Relaxed crystal structures

Ta5Si3N (P63/mcm), relaxed in r2SCAN:
{"group": "P6_3/mcm", "cell": {"a": 7.437, "c": 5.376}, "sites": [["Ta", "4d", "1/3", "2/3", 0], ["Ta", "6g", 0.2352, 0, 0.25], ["Si", "6g", 0.5947, 0, 0.25], ["N", "2b", 0, 0, 0]]}

V5Si3N (P63/mcm), relaxed in r2SCAN:
{"group": "P6_3/mcm", "cell": {"a": 7.052, "c": 4.929}, "sites": [["V", "4d", "1/3", "2/3", 0], ["V", "6g", 0.2279, 0, 0.25], ["Si", "6g", 0.5902, 0, 0.25], ["N", "2b", 0, 0, 0]]}

Sc3SiN (Cmcm), relaxed in r2SCAN:
{"group": "Cmcm", "cell": {"a": 3.347, "b": 11.36, "c": 8.646}, "sites": [["Sc", "4c", 0, 0.0482, 0.25], ["Sc", "8f", 0, 0.3739, 0.0467], ["Si", "4c", 0, 0.7453, 0.25], ["N", "4a", 0, 0, 0]]}

Ta3SiN2 (P63/mmc), relaxed in r2SCAN:
{"group": "P6_3/mmc", "cell": {"a": 3.004, "c": 18.984}, "sites": [["Ta", "2a", 0, 0, 0], ["Ta", "4f", "1/3", "2/3", 0.1428], ["Si", "2b", 0, 0, 0.25], ["N", "4f", "1/3", "2/3", 0.5729]]}

W5Si3N (P63/mcm), relaxed in r2SCAN:
{"group": "P6_3/mcm", "cell": {"a": 7.271, "c": 5.199}, "sites": [["W", "4d", "1/3", "2/3", 0], ["W", "6g", 0.2347, 0, 0.25], ["Si", "6g", 0.5947, 0, 0.25], ["N", "2b", 0, 0, 0]]}
